Relaxed structures from a DFT study of P on Si's site next to interstitial O in SiC (P63mc)

They can include metastable forms and reference structures, such as a clean host or a free molecule. Learned potentials proposed many of the starting structures, and made any amorphous part.

A periodic cell (C80OPSi79, charge -1), relaxed in r2SCAN:
161
Lattice="-6.1558 10.6621 0 7.6947 -2.6655 -10.0771 -12.3115 -5.3311 0" pbc="T T T"
Si 7.676 -2.664 -10.074
Si -7.705 2.655 -10.076
Si -4.618 2.679 -10.071
Si -1.535 2.678 -10.07
Si 1.621 -2.696 -10.032
Si 4.534 -2.697 -10.029
P -3.077 5.432 -10.031
O 3.077 -3.568 -9.422
C -6.146 -5.311 -8.186
C -3.078 -5.332 -8.188
C -7.697 -2.663 -8.19
C -4.621 -2.659 -8.191
C -1.559 -2.668 -8.188
C -9.235 0.001 -8.188
C -6.16 -0.005 -8.191
C -3.079 0 -8.19
C -0.007 0.014 -8.188
C 3.078 0.001 -8.186
C -4.629 2.644 -8.187
C -10.754 2.665 -8.183
C -7.693 2.663 -8.187
C -1.529 2.651 -8.186
C 1.539 2.668 -8.187
C -3.079 5.212 -8.158
C -6.156 5.33 -8.191
C -0.003 5.333 -8.186
C 1.441 -2.603 -8.103
C 4.714 -2.602 -8.098
Si -4.619 -6.218 -7.557
Si -3.086 -3.553 -7.563
Si -6.155 -3.547 -7.563
Si -7.699 -0.891 -7.561
Si -4.617 -0.887 -7.561
Si -1.538 -0.889 -7.562
Si -9.229 1.778 -7.556
Si -6.162 1.766 -7.559
Si -3.077 1.774 -7.56
Si 0 1.773 -7.558
Si 3.075 1.773 -7.562
Si -7.695 4.443 -7.558
Si 1.536 4.444 -7.557
Si -3.079 7.125 -7.639
Si -0.021 -3.542 -7.542
Si 1.519 -0.87 -7.535
Si 4.636 -0.866 -7.532
Si -4.633 4.411 -7.55
Si -1.526 4.411 -7.543
Si 0.02 7.123 -7.533
C -9.241 -3.552 -5.668
C -6.159 -3.551 -5.668
C -3.081 -3.555 -5.668
C -10.773 -0.889 -5.66
C -7.697 -0.888 -5.667
C -4.618 -0.887 -5.668
C -1.538 -0.889 -5.666
C -9.232 1.777 -5.659
C -6.158 1.776 -5.665
C -3.079 1.778 -5.666
C -0.004 1.778 -5.661
C -10.776 4.443 -5.657
C -7.699 4.441 -5.66
C -4.621 4.446 -5.666
C -1.537 4.441 -5.654
C -6.164 7.098 -5.654
C -3.077 7.107 -5.676
C -7.696 -6.202 -5.637
C 1.538 -0.874 -5.641
C -12.301 1.771 -5.641
Si -7.704 -2.668 -5.052
Si -4.618 -2.666 -5.05
Si -4.609 7.993 -5.052
Si -9.237 -5.324 -5.027
Si -6.156 -5.325 -5.029
Si -1.535 -2.67 -5.047
Si -12.309 0 -5.03
Si -9.233 0 -5.037
Si -6.158 -0.001 -5.04
Si -3.076 0 -5.041
Si -0.001 0.002 -5.03
Si -10.771 2.665 -5.031
Si -7.694 2.664 -5.034
Si -4.617 2.673 -5.049
Si -1.541 2.665 -5.033
Si 1.536 2.665 -5.039
Si -9.237 5.332 -5.036
Si -6.158 5.331 -5.036
Si -3.078 5.346 -5.048
Si -1.546 7.995 -5.049
C -7.709 -2.674 -3.173
C -4.617 -2.668 -3.169
C -6.157 -0.005 -3.156
C -3.08 -0.005 -3.156
C -4.617 2.68 -3.178
C -3.077 5.334 -3.153
C -7.686 7.99 -3.171
C -4.617 7.996 -3.153
C -9.238 -5.33 -3.14
C -10.778 -2.668 -3.149
C -12.311 -0.003 -3.143
C -9.233 -0.002 -3.149
C -0.007 0 -3.144
C -13.848 2.669 -3.149
C -10.769 2.667 -3.143
C -7.693 2.663 -3.146
C -1.543 2.661 -3.146
C -12.306 5.338 -3.138
C -9.236 5.334 -3.142
C -6.154 5.329 -3.149
Si -6.167 -1.796 -2.553
Si -3.068 -1.794 -2.551
Si -10.779 -4.445 -2.513
Si -7.7 -4.445 -2.517
Si -12.316 -1.781 -2.514
Si -9.236 -1.78 -2.524
Si -13.85 0.892 -2.52
Si -10.77 0.887 -2.515
Si -7.689 0.883 -2.503
Si -4.617 0.911 -2.536
Si -1.548 0.882 -2.499
Si -15.39 3.551 -2.52
Si -12.309 3.557 -2.518
Si -9.23 3.555 -2.513
Si -6.152 3.554 -2.519
Si -3.079 3.558 -2.522
Si -10.77 6.235 -2.507
Si -7.689 6.219 -2.52
Si -4.614 6.22 -2.521
Si -6.155 8.883 -2.524
C -6.196 -1.863 -0.686
C -4.614 0.993 -0.698
C -9.195 8.8 -0.685
C -10.778 -4.447 -0.619
C -12.314 -1.781 -0.621
C -9.236 -1.781 -0.628
C -13.844 0.897 -0.625
C -10.769 0.887 -0.622
C -7.681 0.875 -0.618
C -1.557 0.873 -0.614
C -15.392 3.548 -0.624
C -12.303 3.565 -0.623
C -9.235 3.563 -0.621
C -6.158 3.565 -0.625
C -3.069 3.573 -0.626
C -13.865 6.2 -0.622
C -7.683 6.206 -0.624
C -4.615 6.22 -0.624
C -10.771 6.288 -0.595
C -6.156 8.883 -0.626
Si -10.777 -2.669 0
Si -7.715 -2.693 -0.007
Si -15.383 0.007 -0.002
Si -12.31 -0.001 -0.002
Si -9.219 0.001 0
Si -13.847 2.671 -0.002
Si -10.769 2.666 -0.001
Si -7.687 2.654 0
Si -4.614 2.688 -0.011
Si -1.548 2.651 0.001
Si -6.153 5.326 0
Si -7.678 7.972 -0.004
Si -4.619 7.994 -0.001
